Relaxed structures from a DFT study of F on O's site in amorphous In-Ga-Zn oxide (In:Ga:Zn = 3:1:1)

They can include metastable forms and reference structures, such as a clean host or a free molecule. Learned potentials proposed many of the starting structures, and made any amorphous part.

A periodic cell (FGa14In42O97Zn14, charge +1), relaxed in r2SCAN:
168
Lattice="13.0419 0 0 0 13.0419 0 0 0 13.0419" pbc="T T T"
In 4.879 0.698 0.086
O 3.003 4.142 0.129
O -0.001 12.088 0.101
O 1.705 6.914 0.207
In 7.909 12.566 0.201
In 6.827 9.654 0.382
O 9.867 12.093 0.593
In 5.003 4.424 0.761
O 4.987 6.536 0.803
O 9.03 9.425 0.798
O 11.256 1.431 0.905
O 7.569 4.413 0.918
In 12.94 6.043 0.945
In 3.345 8.153 0.911
O 11.303 4.554 1.014
O 6.165 11.653 1.025
O 1.314 2.23 1.179
O 5.686 2.457 1.158
In 1.447 11.039 1.294
Ga 9.454 4.834 1.36
In 12.456 2.919 1.737
O 8.098 0.99 1.833
O 3.887 0.536 1.853
In 6.909 6.841 1.861
Ga 7.458 2.789 1.974
Zn 2.313 3.883 2.001
O 9.114 6.547 2.064
O 3.3 10.195 2.096
In 9.94 10.664 2.171
O 6.576 8.845 2.38
Zn 2.082 1.05 2.497
O 0.598 4.586 2.475
In 4.71 11.738 2.51
O 9.296 3.363 2.559
O 12.868 10.342 2.551
In 10.064 1.208 2.7
O 4.043 4.204 2.71
O 12.782 7.116 2.767
O 3.159 7.418 2.825
O 1.463 12.399 2.861
In 4.721 2.071 3.259
O 10.871 12.336 3.292
O 8.274 11.366 3.391
Zn 7.437 0.182 3.637
O 11.677 2.335 3.616
O 6.27 5.881 3.576
Zn 9.686 7.418 3.615
O 10.383 9.192 3.58
O 6.65 2.723 3.662
In 12.418 8.86 3.817
O 5.566 0.126 3.887
Ga 0.08 5.702 3.878
In 3.539 9.149 3.903
In 12.839 12.013 3.932
O 2.804 1.989 4.019
In 4.156 5.935 3.968
In 7.109 9.805 4.188
O 5.087 10.534 4.29
Zn 10.364 3.772 4.408
O 9.014 0.813 4.659
O 11.511 5.345 4.67
In 6.707 4.329 4.966
O 1.551 5.76 5.026
O 1.971 9.695 5.19
In 9.795 11.884 5.202
Zn 12.427 1.967 5.403
O 8.703 4.021 5.405
O 3.773 7.553 5.374
O 4.729 4.607 5.527
O 9.526 7.364 5.527
Zn 5.032 12.12 5.521
O 0.389 0.25 5.637
O 12.798 7.949 5.602
O 6.762 8.405 5.684
O 11.778 11.204 5.689
O 3.175 12.456 5.924
In 2.383 1.319 5.975
O 8.427 10.528 5.984
O 0.946 2.856 6.064
In 1.785 7.714 6.061
Zn 8.681 5.783 6.237
O 10.924 2.69 6.338
Ga 1.208 4.586 6.411
In 11.366 6.703 6.379
In 8.997 1.859 6.535
Zn 5.057 8.478 6.464
Ga 2.623 10.84 6.524
Zn 8.476 8.701 6.605
O 4.17 2.151 6.795
O 6.237 12.779 6.808
Ga 12.85 12.052 6.936
O 7.028 2.456 7.04
O 7.004 5.559 7.117
Ga 4.253 3.995 7.16
O 4.222 10.18 7.173
O 12.799 5.324 7.341
O 9.418 12.878 7.287
Zn 7.742 11.733 7.362
Ga 5.643 1.297 7.502
O 2.568 4.585 7.635
O 10.056 5.529 7.594
O 1.133 10.953 7.609
In 11.226 3.82 8.116
O 1.709 7.49 8.091
O 4.683 7.701 8.254
O 8.376 8.082 8.422
O 12.252 12.991 8.426
O 2.056 1.239 8.533
In 7.388 3.966 8.476
O 11.451 7.822 8.514
O 9.349 2.827 8.642
O 5.235 4.144 8.701
In 6.573 6.941 8.668
Zn 1.836 3.303 8.879
O 6.943 10.91 8.938
O 12.899 2.965 9.012
In 13.031 6.522 9.047
In 4.986 9.895 9.124
Ga 0.306 1.217 9.221
O 5.248 1.037 9.318
Ga 3.084 7.54 9.35
O 9.999 10.503 9.274
In 10.336 12.529 9.251
In 9.723 6.62 9.393
Zn 1.357 10.204 9.39
Ga 11.183 9.212 9.753
In 3.3 0.186 9.949
O 11.379 5.314 9.934
O 7.874 5.647 9.874
O 3.034 9.322 9.939
In 8.177 9.586 10.128
O 8.642 0.288 10.172
O 6.313 8.447 10.239
Ga 8.806 2.09 10.303
In 6.573 12.496 10.344
O 7.152 2.954 10.381
O 12.815 9.62 10.449
O 4.592 11.576 10.427
O 1.742 11.828 10.421
In 4.888 3.147 10.508
O 2.694 3.751 10.517
O 1.18 6.943 10.599
O 3.833 6.595 10.746
O 9.847 8.285 10.82
O 0.726 1.207 11.062
O 11.508 12.719 11.105
Ga 0.34 12.429 11.38
O 3.736 1.562 11.589
O 9.618 3.09 11.599
In 2.283 5.516 11.713
Zn 3.501 10.366 11.731
O 7.529 10.89 11.732
In 11.268 4.391 11.813
In 7.821 4.521 11.767
O 5.685 4.726 11.793
In 5.538 7.159 11.821
In 0.489 8.371 12.02
O 6.626 0.63 12.061
In 1.817 2.612 12.174
O 0.306 4.38 12.317
O 9.537 5.61 12.49
O 4.776 9.07 12.667
O 1.915 9.618 12.849
O 7.376 7.535 12.856
O 11.844 7.475 12.874
In 9.667 7.697 12.928
F 3.234 12.028 12.898
Ga 11.339 12.929 12.973

A periodic cell (FGa14In42O97Zn14, charge +1), relaxed in HSE06:
168
Lattice="13.0419 0 0 0 13.0419 0 0 0 13.0419" pbc="T T T"
In 4.844 0.764 0.053
O 2.996 4.164 0.113
O 13.023 12.056 0.105
O 1.707 6.926 0.21
In 7.894 12.549 0.209
In 6.867 9.628 0.391
O 9.842 12.079 0.613
In 4.985 4.439 0.751
O 5.006 6.533 0.799
O 9.06 9.408 0.783
O 11.256 1.397 0.934
O 7.599 4.373 0.886
In 12.941 6.031 0.932
In 3.338 8.165 0.91
O 11.302 4.532 0.998
O 5.669 2.479 1.143
O 6.25 11.569 1.086
O 1.303 2.254 1.152
In 1.406 11.016 1.329
Ga 9.458 4.818 1.354
In 12.442 2.901 1.74
O 3.905 0.523 1.826
O 8.101 0.985 1.832
In 6.918 6.838 1.851
Ga 7.468 2.779 1.955
Zn 2.305 3.895 1.985
O 9.096 6.513 2.074
O 3.276 10.23 2.113
In 9.886 10.656 2.193
Zn 2.095 1.049 2.446
O 6.65 8.824 2.393
O 0.581 4.573 2.464
In 4.734 11.728 2.471
O 9.298 3.352 2.562
O 12.92 10.316 2.635
In 10.062 1.193 2.714
O 4.034 4.226 2.699
O 12.793 7.088 2.757
O 3.213 7.447 2.818
O 1.36 12.452 2.806
In 4.73 2.064 3.222
O 10.852 12.31 3.305
O 8.268 11.351 3.431
O 10.381 9.162 3.546
Zn 7.442 0.172 3.636
O 11.668 2.324 3.614
O 6.64 2.727 3.631
O 6.277 5.879 3.558
Zn 9.651 7.403 3.622
O 5.564 0.122 3.849
In 12.39 8.807 3.805
Ga 0.074 5.677 3.87
In 3.519 9.169 3.91
O 2.828 1.975 3.975
In 4.182 5.947 3.957
In 12.815 12.007 3.955
In 7.09 9.802 4.2
O 5.081 10.532 4.264
Zn 10.347 3.766 4.409
O 9.016 0.808 4.676
O 11.511 5.333 4.67
In 6.715 4.327 4.92
O 1.525 5.759 5.032
O 1.988 9.68 5.228
In 9.79 11.891 5.227
Zn 12.421 1.976 5.41
O 8.681 4.034 5.404
O 3.759 7.544 5.36
O 4.764 4.614 5.518
O 9.53 7.348 5.535
Zn 5.014 12.139 5.485
O 0.387 0.253 5.642
O 12.792 7.942 5.6
O 6.757 8.427 5.698
O 11.765 11.241 5.718
In 2.39 1.319 5.914
O 3.159 12.452 5.911
O 0.967 2.856 6.016
O 8.442 10.531 5.998
In 1.778 7.701 6.062
O 10.909 2.695 6.346
Zn 8.676 5.774 6.269
Ga 1.202 4.578 6.41
In 11.373 6.684 6.367
Zn 5.038 8.463 6.463
Ga 2.626 10.843 6.544
In 8.999 1.848 6.558
Zn 8.485 8.701 6.604
O 4.173 2.126 6.769
O 6.229 12.774 6.777
Ga 12.853 12.073 6.956
O 7.043 2.432 7.07
Ga 4.259 3.967 7.128
O 7.007 5.569 7.162
O 4.22 10.176 7.184
O 12.806 5.324 7.348
O 9.413 12.885 7.312
Zn 7.728 11.736 7.359
Ga 5.644 1.282 7.501
O 2.579 4.55 7.604
O 10.079 5.537 7.598
O 1.137 10.976 7.623
In 11.222 3.823 8.122
O 1.734 7.449 8.084
O 4.711 7.714 8.27
O 8.39 8.09 8.433
In 7.369 3.961 8.483
O 11.46 7.824 8.529
O 12.247 12.999 8.45
O 2.06 1.246 8.585
O 9.345 2.846 8.645
O 5.221 4.094 8.683
In 6.6 6.961 8.685
Zn 1.849 3.295 8.873
O 6.949 10.912 8.949
O 12.9 2.961 8.976
In 13.033 6.529 9.044
In 4.995 9.899 9.118
Ga 0.306 1.224 9.241
O 5.26 1.004 9.309
Ga 3.101 7.556 9.343
O 10.007 10.51 9.309
In 10.33 12.529 9.273
In 9.732 6.623 9.388
Zn 1.355 10.244 9.42
Ga 11.186 9.21 9.765
In 3.319 0.188 9.949
O 11.381 5.321 9.932
O 7.888 5.649 9.877
O 3.037 9.335 9.933
In 8.183 9.592 10.135
O 8.641 0.306 10.179
O 6.322 8.453 10.248
Ga 8.803 2.107 10.299
In 6.573 12.488 10.347
O 7.147 2.965 10.389
O 4.595 11.57 10.397
O 1.727 11.879 10.435
In 4.868 3.192 10.509
O 2.675 3.793 10.515
O 12.816 9.614 10.461
O 1.162 6.955 10.602
O 3.83 6.622 10.756
O 9.848 8.279 10.818
O 0.674 1.245 11.092
O 11.496 12.718 11.129
Ga 0.328 12.462 11.404
O 3.725 1.609 11.555
O 9.624 3.11 11.583
In 2.279 5.548 11.707
Zn 3.524 10.361 11.735
O 7.535 10.879 11.733
In 11.26 4.409 11.805
In 7.827 4.528 11.758
O 5.687 4.732 11.793
In 5.536 7.178 11.829
In 0.493 8.377 12.025
O 6.594 0.581 12.082
In 1.787 2.659 12.153
O 0.294 4.417 12.303
O 9.542 5.62 12.491
O 4.776 9.063 12.691
F 3.347 12.052 12.841
O 7.376 7.535 12.855
O 11.859 7.482 12.888
In 9.686 7.693 12.916
O 1.907 9.63 12.869
Ga 11.321 12.899 12.995

A periodic cell (FGa14In42O97Zn14, charge -1), relaxed in r2SCAN:
168
Lattice="13.0419 0 0 0 13.0419 0 0 0 13.0419" pbc="T T T"
In 5.087 0.625 0.098
In 8.108 12.497 0.1
O 3.017 4.071 0.186
O 1.718 6.894 0.219
O 0.224 12.235 0.325
In 6.838 9.656 0.363
O 10.139 12.1 0.37
In 5.022 4.407 0.754
O 5.009 6.516 0.823
O 9.075 9.495 0.772
O 11.316 1.551 0.906
O 7.555 4.438 0.918
In 3.362 8.102 0.909
In 12.929 6.127 1.009
O 6.295 11.673 1.046
O 5.745 2.444 1.135
O 11.288 4.65 1.108
O 1.331 2.285 1.4
Ga 9.433 4.884 1.363
In 1.407 10.878 1.414
O 8.172 0.983 1.732
O 3.906 0.545 1.784
In 12.489 3.041 1.787
In 6.896 6.819 1.901
Ga 7.494 2.792 1.957
Zn 2.331 3.875 2.096
O 9.085 6.579 2.093
O 3.301 10.1 2.113
In 10.126 10.686 2.079
O 6.583 8.84 2.363
In 4.686 11.689 2.397
Zn 2.08 0.916 2.462
O 9.292 3.386 2.537
O 0.638 4.699 2.526
O 12.72 10.354 2.558
In 10.094 1.289 2.663
O 4.094 4.184 2.725
O 3.201 7.371 2.846
O 12.851 7.24 2.853
O 1.618 12.24 3.009
In 4.752 2.035 3.177
O 10.911 12.407 3.231
O 8.374 11.363 3.317
Zn 7.46 0.137 3.476
O 11.681 2.389 3.641
O 6.661 2.708 3.636
O 6.274 5.853 3.645
Zn 9.694 7.41 3.649
O 10.336 9.211 3.579
O 5.589 0.082 3.773
Ga 0.102 5.787 3.934
In 3.58 9.096 3.937
In 12.849 12.068 3.908
O 2.849 1.929 3.955
In 4.168 5.895 4.01
In 12.35 8.938 3.975
In 7.15 9.82 4.131
O 5.103 10.526 4.22
Zn 10.39 3.81 4.424
O 8.992 0.862 4.529
O 11.488 5.414 4.639
In 6.632 4.244 5.039
O 1.524 5.735 5.139
In 9.765 11.896 5.089
O 1.994 9.654 5.214
Zn 12.37 1.944 5.449
O 8.683 4.028 5.353
O 3.777 7.511 5.414
Zn 4.991 12.124 5.398
O 0.356 0.219 5.647
O 4.626 4.524 5.574
O 9.52 7.339 5.551
O 6.744 8.415 5.63
O 11.807 11.126 5.592
O 12.785 7.943 5.696
In 2.332 1.279 5.835
O 8.426 10.497 5.904
O 0.932 2.825 5.987
O 3.165 12.434 5.956
In 1.788 7.687 6.117
O 10.878 2.681 6.34
Zn 8.663 5.746 6.271
In 8.87 1.952 6.388
In 11.348 6.656 6.431
Ga 1.143 4.523 6.507
Zn 5.08 8.429 6.491
Zn 8.445 8.677 6.572
Ga 2.667 10.792 6.556
O 6.195 12.802 6.675
O 6.814 2.55 6.818
O 3.954 2.077 6.942
Ga 12.884 11.926 6.913
O 9.258 12.895 7.015
O 6.943 5.593 7.09
Ga 4.112 3.938 7.214
O 4.281 10.156 7.152
Zn 7.622 11.677 7.238
Ga 5.566 1.286 7.404
O 12.719 5.243 7.379
O 10.039 5.494 7.62
O 1.2 10.897 7.656
O 2.443 4.434 7.779
O 1.709 7.349 8.118
In 11.123 3.662 8.234
O 4.651 7.702 8.302
O 9.053 2.984 8.39
O 8.365 8.086 8.399
O 12.228 12.644 8.427
In 7.241 3.974 8.452
O 11.443 7.8 8.526
O 5.144 4.154 8.714
In 6.56 6.955 8.684
O 6.938 10.866 8.859
In 10.169 12.598 8.886
Zn 1.764 3.063 9.04
O 1.675 1.089 9.113
In 12.997 6.441 9.074
In 4.977 9.861 9.136
O 5.264 0.995 9.214
O 12.878 2.974 9.166
O 10.009 10.555 9.29
O 10.77 1.512 9.444
In 9.699 6.607 9.396
Ga 3.014 7.541 9.431
Ga 12.663 1.144 9.504
Zn 1.293 10.463 9.569
Ga 11.185 9.232 9.726
In 3.373 0.18 9.932
O 8.5 0.266 9.947
O 7.829 5.673 9.88
O 2.979 9.354 9.931
O 11.33 5.311 9.976
Ga 9.016 2.06 10.097
In 8.188 9.605 10.082
O 7.175 2.915 10.34
O 6.323 8.445 10.258
In 6.589 12.522 10.272
O 12.81 9.584 10.447
O 4.671 11.559 10.387
In 4.956 3.139 10.534
O 2.729 3.66 10.615
O 1.16 6.892 10.617
O 3.78 6.606 10.831
O 9.844 8.297 10.798
O 1.971 11.824 10.807
O 12.388 0.355 11.244
O 9.594 3.144 11.516
O 4.023 1.517 11.577
In 7.851 4.452 11.727
Zn 3.465 10.375 11.716
O 7.572 10.859 11.709
O 5.721 4.753 11.797
In 2.219 5.415 11.751
In 5.554 7.135 11.829
In 11.268 4.387 11.859
Ga 1.085 13.023 11.896
O 6.795 0.583 12.046
In 0.496 8.356 12.002
In 2.042 2.388 12.295
O 0.257 4.466 12.432
O 9.532 5.628 12.511
O 4.778 9.053 12.668
O 7.386 7.562 12.886
O 11.838 7.563 12.939
In 9.655 7.727 12.91
O 1.904 9.582 12.894
Ga 11.628 0.048 12.958
F 3.591 11.896 13.021

A periodic cell (FGa14In42O97Zn14, charge -1), relaxed in HSE06:
168
Lattice="13.0419 0 0 0 13.0419 0 0 0 13.0419" pbc="T T T"
In 5.065 0.712 0.071
In 8.095 12.473 0.101
O 3.012 4.079 0.168
O 1.725 6.904 0.219
O 0.219 12.212 0.308
In 6.88 9.626 0.379
O 10.118 12.093 0.389
In 5.001 4.425 0.753
O 5.029 6.513 0.831
O 9.111 9.472 0.768
O 11.315 1.517 0.938
O 7.596 4.395 0.888
In 3.355 8.119 0.909
In 12.934 6.103 0.986
O 5.732 2.477 1.134
O 11.287 4.619 1.088
O 6.406 11.588 1.12
O 1.313 2.296 1.384
Ga 9.439 4.867 1.362
In 1.375 10.875 1.44
O 8.173 0.985 1.732
O 3.916 0.54 1.755
In 12.472 3.018 1.798
In 6.906 6.813 1.899
Ga 7.505 2.788 1.954
Zn 2.321 3.874 2.08
O 9.066 6.539 2.112
O 3.283 10.143 2.123
In 10.075 10.684 2.106
In 4.723 11.683 2.336
Zn 2.089 0.923 2.434
O 6.656 8.814 2.384
O 0.619 4.681 2.514
O 9.298 3.378 2.553
O 12.749 10.334 2.608
In 10.088 1.271 2.678
O 4.077 4.206 2.719
O 12.862 7.198 2.832
O 3.25 7.407 2.839
O 1.539 12.28 2.986
In 4.758 2.033 3.153
O 10.896 12.383 3.242
O 8.379 11.346 3.363
Zn 7.467 0.119 3.463
O 11.669 2.374 3.644
O 6.648 2.717 3.619
O 6.284 5.842 3.636
O 10.345 9.182 3.555
O 5.588 0.081 3.723
Zn 9.654 7.406 3.655
O 2.871 1.921 3.929
Ga 0.096 5.755 3.925
In 12.339 8.872 3.93
In 3.564 9.125 3.938
In 12.821 12.049 3.94
In 4.196 5.912 3.997
In 7.134 9.819 4.148
O 5.103 10.527 4.187
Zn 10.371 3.803 4.418
O 8.991 0.856 4.542
O 11.494 5.395 4.649
In 6.635 4.237 5.024
O 1.502 5.736 5.142
In 9.754 11.906 5.12
O 2.008 9.646 5.242
Zn 4.969 12.144 5.346
O 8.665 4.024 5.365
O 3.763 7.512 5.394
Zn 12.368 1.956 5.457
O 4.651 4.544 5.573
O 9.523 7.325 5.561
O 6.737 8.433 5.646
O 11.778 11.179 5.633
O 0.358 0.226 5.656
O 12.782 7.941 5.675
In 2.333 1.277 5.794
O 0.947 2.832 5.948
O 8.431 10.499 5.919
O 3.15 12.429 5.929
In 1.783 7.679 6.112
Zn 8.666 5.734 6.296
In 8.868 1.95 6.401
O 10.866 2.679 6.352
In 11.359 6.649 6.418
Ga 1.139 4.52 6.506
Zn 5.059 8.417 6.49
Zn 8.449 8.675 6.575
Ga 2.666 10.801 6.571
O 6.182 12.796 6.63
O 6.824 2.534 6.836
O 3.964 2.06 6.896
Ga 12.881 11.957 6.936
O 9.237 12.907 7.035
O 6.953 5.595 7.127
Ga 4.113 3.914 7.188
O 4.267 10.147 7.166
Zn 7.594 11.678 7.232
Ga 5.565 1.267 7.393
O 12.733 5.26 7.387
O 10.064 5.506 7.622
O 1.204 10.935 7.671
O 2.446 4.395 7.758
O 1.731 7.337 8.109
In 11.112 3.675 8.229
O 4.678 7.702 8.314
O 9.054 2.997 8.401
O 8.374 8.092 8.411
O 12.203 12.659 8.442
In 7.232 3.965 8.457
O 11.452 7.816 8.532
O 5.136 4.12 8.694
In 6.583 6.965 8.701
O 6.94 10.864 8.868
In 10.142 12.603 8.9
Zn 1.744 3.058 9.045
O 12.851 2.955 9.128
In 12.998 6.468 9.071
In 4.985 9.86 9.131
O 5.259 0.949 9.187
O 1.668 1.089 9.174
O 10.01 10.569 9.323
In 9.708 6.616 9.39
Ga 3.032 7.547 9.425
Ga 12.632 1.144 9.521
O 10.744 1.496 9.475
Zn 1.301 10.475 9.588
Ga 11.186 9.242 9.735
In 3.381 0.185 9.939
O 7.847 5.677 9.881
O 2.989 9.352 9.932
O 8.474 0.279 9.957
O 11.336 5.332 9.971
Ga 9.006 2.069 10.103
In 8.189 9.61 10.088
O 7.158 2.933 10.348
O 6.328 8.444 10.265
In 6.577 12.517 10.269
O 4.668 11.554 10.354
In 4.936 3.208 10.538
O 12.812 9.585 10.459
O 2.703 3.693 10.614
O 1.157 6.913 10.612
O 3.783 6.612 10.834
O 9.847 8.298 10.794
O 1.992 11.834 10.836
O 12.378 0.364 11.265
O 4.031 1.569 11.539
O 9.593 3.175 11.501
In 7.856 4.464 11.72
In 2.209 5.438 11.745
Zn 3.479 10.374 11.714
O 7.581 10.838 11.717
In 11.257 4.418 11.848
O 5.725 4.77 11.807
In 5.549 7.153 11.841
Ga 1.074 13.033 11.894
In 0.504 8.362 12.009
O 6.766 0.533 12.065
In 2.037 2.404 12.275
O 0.241 4.521 12.405
O 9.54 5.646 12.514
O 4.779 9.041 12.692
O 7.389 7.559 12.888
O 11.857 7.564 12.944
In 9.677 7.727 12.893
O 1.896 9.592 12.917
Ga 11.619 0.025 12.975
F 3.785 11.894 12.984
